Relaxed crystal structures

Ga4As3P (I-42m), relaxed in r2SCAN:
{"group": "I-42m", "cell": {"a": 5.611, "c": 11.22}, "sites": [["P", "2a", 0, 0, 0], ["As", "2b", 0, 0, 0.5], ["As", "4d", 0, 0.5, 0.25], ["Ga", "8i", 0.2438, 0.2438, 0.1228]]}

CdGa2Te4 (P-421m), relaxed in r2SCAN:
{"group": "P-42_1m", "cell": {"a": 6.129, "c": 12.14}, "sites": [["Cd", "2a", 0, 0, 0], ["Ga", "2b", 0, 0, 0.5], ["Ga", "2c", 0, 0.5, 0.2461], ["Te", "4e", 0.265, 0.765, 0.1485], ["Te", "4e", 0.76, 0.26, 0.6294]]}
